Relaxed structures: R-3m NiCl2(0001) on P63/mmc Zr2N2S(0001)

1 cell of NiCl2(0001) on 1 of Zr2N2S(0001), with [11-20] along [11-20]; the film is strained by +4.8% and +4.8% in the plane and −5.3% along its normal. The learned potential PET-MAD placed the film on the substrate, for up to three pairs of terminations. DFT then relaxed up to 6 Å on each side of the interface, with the rest of the substrate held and the rest of the film rigid, and the same atoms of each slab alone.

The interface (8 Cl, 8 N, 4 Ni, 4 S and 8 Zr atoms), relaxed in r2SCAN+rVV10:
32
Lattice="3.6117 0 0 -1.8059 3.1279 0 0 0 60.48" pbc="T T F"
N 1.808 1.052 7.556
Zr 0.002 2.092 8.095
S 0 0.002 9.968
Zr -0.003 2.085 11.864
N 1.806 1.043 12.299
N 0 2.085 14.041
Zr 1.806 1.043 14.486
S 0 0 16.381
Zr 1.806 1.043 18.276
N 0 2.085 18.72
N 1.806 1.043 20.462
Zr 0 2.085 20.907
S 0 0 22.802
Zr 0 2.085 24.696
N 1.806 1.043 25.141
N 0 2.086 26.876
Zr 1.806 1.044 27.323
S 0.001 0.004 29.206
Zr 1.808 1.052 31.094
N 0.002 2.094 31.578
Cl 1.809 1.056 34.217
Ni 0.003 2.099 35.474
Cl 0.003 0.014 36.724
Cl 0.003 2.1 39.654
Ni 0.003 0.014 40.903
Cl 1.809 1.057 42.153
Cl 0.003 0.014 45.051
Ni 1.809 1.057 46.3
Cl 0.003 2.1 47.549
Cl 1.809 1.057 50.448
Ni 0.003 2.1 51.697
Cl 0.003 0.014 52.946

The strained slab of R-3m NiCl2(0001) alone (8 Cl and 4 Ni atoms), relaxed in r2SCAN+rVV10:
12
Lattice="3.6117 0 0 -1.8059 3.1279 0 0 0 32" pbc="T T F"
Cl 1.81 1.057 6.435
Ni 0.004 2.1 7.695
Cl 0.004 0.015 8.948
Cl 0.002 2.099 12.053
Ni 0.002 0.014 13.302
Cl 1.808 1.057 14.551
Cl 0.002 0.014 17.449
Ni 1.808 1.057 18.698
Cl 0.002 2.099 19.948
Cl 1.808 1.057 22.846
Ni 0.002 2.099 24.095
Cl 0.002 0.014 25.344
